Relaxed structures from a DFT study of these cases:
- an inhibitor layer of aniline (bound by aniline → C6H6N* + ½ H2) on Ru(0001), with a quarter layer of O in hcp hollows (2×2)
- a full inhibitor layer of aniline (bound by aniline → C6H6N* + ½ H2) on Ru(0001), with a quarter layer of O in hcp hollows (2×2)

They can include metastable forms and reference structures, such as a clean host or a free molecule. Learned potentials proposed many of the starting structures, and made any amorphous part.

A slab (O7Ru112), relaxed in r2SCAN+rVV10 with the first 56 atoms held:
119
Lattice="14.2712 0 0 -7.1356 12.3592 0 0 0 27.5" pbc="T T F"
Ru 4.077 0.589 6
Ru 11.213 0.589 6
Ru -0.51 1.471 6
Ru 6.626 1.471 6
Ru 2.039 2.354 6
Ru 9.174 2.354 6
Ru 4.587 3.237 6
Ru 11.723 3.237 6
Ru 0 4.12 6
Ru 7.136 4.12 6
Ru 2.548 5.003 6
Ru 9.684 5.003 6
Ru -2.039 5.885 6
Ru 5.097 5.885 6
Ru 0.51 6.768 6
Ru 7.645 6.768 6
Ru -4.078 7.651 6
Ru 3.058 7.651 6
Ru -1.529 8.534 6
Ru 5.607 8.534 6
Ru 1.019 9.417 6
Ru 8.155 9.417 6
Ru -3.568 10.299 6
Ru 3.568 10.299 6
Ru -1.019 11.182 6
Ru 6.116 11.182 6
Ru -5.606 12.065 6
Ru 1.529 12.065 6
Ru 5.606 0.294 8.126
Ru 12.742 0.294 8.126
Ru 1.019 1.177 8.126
Ru 8.155 1.177 8.126
Ru 3.568 2.06 8.126
Ru 10.703 2.06 8.126
Ru -1.019 2.943 8.126
Ru 6.116 2.943 8.126
Ru 1.529 3.826 8.126
Ru 8.665 3.826 8.126
Ru 4.078 4.708 8.126
Ru 11.213 4.708 8.126
Ru -0.51 5.591 8.126
Ru 6.626 5.591 8.126
Ru 2.039 6.474 8.126
Ru 9.174 6.474 8.126
Ru -2.549 7.357 8.126
Ru 4.587 7.357 8.126
Ru 0 8.239 8.126
Ru 7.136 8.239 8.126
Ru -4.587 9.122 8.126
Ru 2.548 9.122 8.126
Ru -2.039 10.005 8.126
Ru 5.097 10.005 8.126
Ru 0.51 10.888 8.126
Ru 7.645 10.888 8.126
Ru -4.077 11.771 8.126
Ru 3.058 11.771 8.126
Ru 4.077 0.585 10.219
Ru 9.174 2.351 10.218
Ru 0 4.117 10.219
Ru 5.097 5.882 10.218
Ru -4.078 7.648 10.218
Ru 1.019 9.414 10.218
Ru 6.116 11.179 10.218
Ru 11.231 0.609 10.277
Ru 6.635 1.44 10.277
Ru -0.539 1.476 10.278
Ru 2.057 2.375 10.277
Ru 4.558 3.242 10.278
Ru 11.732 3.206 10.277
Ru 7.153 4.14 10.277
Ru 2.557 4.971 10.277
Ru 9.655 5.007 10.278
Ru -2.021 5.906 10.277
Ru 7.654 6.737 10.278
Ru 0.48 6.773 10.278
Ru 3.076 7.671 10.278
Ru -1.52 8.503 10.276
Ru 5.577 8.539 10.278
Ru 8.173 9.437 10.278
Ru -3.598 10.304 10.279
Ru 3.577 10.268 10.278
Ru -1.001 11.202 10.278
Ru -5.598 12.034 10.278
Ru 1.499 12.07 10.278
Ru 1.017 1.174 12.273
Ru 6.115 2.94 12.273
Ru 11.211 4.706 12.273
Ru 2.037 6.471 12.273
Ru 7.134 8.237 12.273
Ru -2.04 10.001 12.273
Ru 3.057 11.768 12.273
Ru 5.7 0.275 12.373
Ru 12.712 0.377 12.37
Ru 8.096 1.107 12.371
Ru 10.797 2.04 12.373
Ru 3.538 2.143 12.371
Ru -1.079 2.874 12.371
Ru 1.623 3.806 12.373
Ru 8.635 3.909 12.371
Ru 4.019 4.639 12.371
Ru 6.72 5.571 12.373
Ru -0.539 5.673 12.369
Ru 9.116 6.405 12.371
Ru -2.454 7.338 12.372
Ru 4.557 7.44 12.371
Ru -0.06 8.17 12.37
Ru 2.642 9.103 12.373
Ru -4.617 9.205 12.37
Ru 5.038 9.935 12.371
Ru 7.739 10.868 12.373
Ru 0.48 10.971 12.37
Ru -4.136 11.702 12.371
O 4.078 0.586 13.499
O 9.175 2.351 13.498
O 0 4.118 13.499
O 5.098 5.882 13.499
O -4.077 7.649 13.498
O 1.02 9.414 13.498
O 6.117 11.18 13.498

A slab (C36H36N6O7Ru112), relaxed in r2SCAN+rVV10 with the first 56 atoms held:
197
Lattice="14.2712 0 0 -7.1356 12.3592 0 0 0 27.5" pbc="T T F"
Ru 4.077 0.589 6
Ru 11.213 0.589 6
Ru -0.51 1.471 6
Ru 6.626 1.471 6
Ru 2.039 2.354 6
Ru 9.174 2.354 6
Ru 4.587 3.237 6
Ru 11.723 3.237 6
Ru 0 4.12 6
Ru 7.136 4.12 6
Ru 2.548 5.003 6
Ru 9.684 5.003 6
Ru -2.039 5.885 6
Ru 5.097 5.885 6
Ru 0.51 6.768 6
Ru 7.645 6.768 6
Ru -4.078 7.651 6
Ru 3.058 7.651 6
Ru -1.529 8.534 6
Ru 5.607 8.534 6
Ru 1.019 9.417 6
Ru 8.155 9.417 6
Ru -3.568 10.299 6
Ru 3.568 10.299 6
Ru -1.019 11.182 6
Ru 6.116 11.182 6
Ru -5.606 12.065 6
Ru 1.529 12.065 6
Ru 5.606 0.294 8.126
Ru 12.742 0.294 8.126
Ru 1.019 1.177 8.126
Ru 8.155 1.177 8.126
Ru 3.568 2.06 8.126
Ru 10.703 2.06 8.126
Ru -1.019 2.943 8.126
Ru 6.116 2.943 8.126
Ru 1.529 3.826 8.126
Ru 8.665 3.826 8.126
Ru 4.078 4.708 8.126
Ru 11.213 4.708 8.126
Ru -0.51 5.591 8.126
Ru 6.626 5.591 8.126
Ru 2.039 6.474 8.126
Ru 9.174 6.474 8.126
Ru -2.549 7.357 8.126
Ru 4.587 7.357 8.126
Ru 0 8.239 8.126
Ru 7.136 8.239 8.126
Ru -4.587 9.122 8.126
Ru 2.548 9.122 8.126
Ru -2.039 10.005 8.126
Ru 5.097 10.005 8.126
Ru 0.51 10.888 8.126
Ru 7.645 10.888 8.126
Ru -4.077 11.771 8.126
Ru 3.058 11.771 8.126
Ru 4.089 0.583 10.223
Ru 11.2 0.613 10.244
Ru -0.513 1.509 10.248
Ru 9.172 2.348 10.222
Ru 0.008 4.118 10.247
Ru 5.097 5.881 10.214
Ru -4.074 7.642 10.233
Ru 1.027 9.403 10.237
Ru 3.58 10.263 10.235
Ru 6.126 11.175 10.232
Ru 6.636 1.441 10.263
Ru 2.061 2.38 10.284
Ru 4.569 3.226 10.257
Ru 11.724 3.197 10.275
Ru 7.152 4.144 10.26
Ru 2.538 4.978 10.267
Ru 9.655 4.998 10.269
Ru -2.037 5.905 10.257
Ru 7.649 6.739 10.263
Ru 0.504 6.784 10.253
Ru 3.067 7.664 10.265
Ru -1.52 8.5 10.277
Ru 5.586 8.551 10.269
Ru 8.173 9.445 10.273
Ru -3.586 10.278 10.254
Ru -1.003 11.202 10.263
Ru -5.614 12.04 10.262
Ru 1.509 12.076 10.258
Ru 12.752 0.293 12.253
Ru 1.014 1.159 12.303
Ru 6.129 2.943 12.26
Ru 4.085 4.709 12.288
Ru 11.21 4.71 12.301
Ru -0.502 5.584 12.27
Ru 9.108 6.405 12.337
Ru 2.058 6.489 12.342
Ru 4.581 7.386 12.321
Ru 7.128 8.224 12.307
Ru -2.019 10.027 12.298
Ru -4.066 11.767 12.269
Ru 3.058 11.754 12.291
Ru 5.724 0.286 12.359
Ru 8.106 1.11 12.358
Ru 10.781 2.02 12.431
Ru 3.572 2.143 12.413
Ru -1.108 2.865 12.411
Ru 8.606 3.904 12.353
Ru 6.715 5.566 12.364
Ru -2.448 7.333 12.411
Ru -0.063 8.154 12.391
Ru 2.614 9.117 12.397
Ru -4.616 9.211 12.383
Ru 5.055 9.978 12.426
Ru 7.75 10.87 12.449
Ru 0.481 10.977 12.354
Ru 1.646 3.79 12.465
O 4.132 0.534 13.525
O 9.098 2.363 13.522
O -0.02 4.156 13.542
O -4.113 7.6 13.494
O 0.977 9.429 13.523
O 5.108 5.885 13.561
O 6.131 11.254 13.574
N 3.53 10.397 13.693
H 10.382 4.508 14.008
H 0.333 1.75 14.14
N 12.006 2.307 14.145
N 2.707 3.003 14.147
N -1.231 7.587 14.137
H 6.546 8.626 14.096
H -2.78 9.814 14.064
N -5.455 10.142 14.136
H 12.295 1.442 14.596
H 3.343 3.645 14.615
H -1.019 6.701 14.596
N 2.049 6.823 14.615
H 2.727 7.584 14.642
H -4.876 10.844 14.595
H 1.141 7.272 14.713
C 11.196 4.507 14.792
C 7.38 8.292 14.78
C -1.925 9.823 14.793
C 1.079 1.335 14.851
C 2.274 2.031 15.057
C 11.85 3.306 15.108
C -1.287 8.61 15.088
C 8.419 9.187 15.072
C 3.483 10.43 15.081
H 2.295 12.217 15.15
H 6.349 6.507 15.349
H 4.689 8.676 15.315
H -2.331 11.833 15.406
H -3.68 6.45 15.453
C 7.128 7.208 15.622
H 6.877 12.167 15.557
C 0.669 0.34 15.742
C -3.148 5.544 15.72
C 2.294 5.94 15.711
C -1.826 10.909 15.662
C 2.791 11.454 15.743
H 0.302 5.115 15.754
C 4.129 9.443 15.839
H 4.351 6.51 15.855
C 3.077 1.679 16.148
C 1.274 5.149 16.235
H 4.028 2.184 16.284
C 3.562 5.908 16.285
C -0.604 8.491 16.305
C -5.128 9.017 16.26
C 12.393 3.155 16.389
H -4.315 9.7 16.486
H 12.898 2.228 16.646
H -0.128 7.549 16.565
C 1.455 0.026 16.84
C 7.872 7.029 16.778
C -1.098 10.795 16.836
C 2.666 0.696 17.03
C -2.579 5.394 16.977
C 8.862 7.956 17.105
C 2.747 11.474 17.129
C 4.077 9.471 17.223
C -0.505 9.576 17.162
C -1.969 4.186 17.312
C 1.523 4.369 17.356
C 3.801 5.124 17.405
H 7.687 6.176 17.419
H -5.999 11.617 17.533
H -0.999 11.645 17.5
H 2.209 12.272 17.629
H 0.732 3.742 17.748
H -2.636 6.2 17.699
H 4.79 5.118 17.85
H 4.588 8.701 17.79
H 3.299 0.437 17.872
C 3.384 10.488 17.876
C 2.777 4.362 17.954
H 9.442 7.833 18.012
H 0.059 9.474 18.082
H -1.555 4.05 18.305
H 2.96 3.745 18.826
H 3.349 10.513 18.959
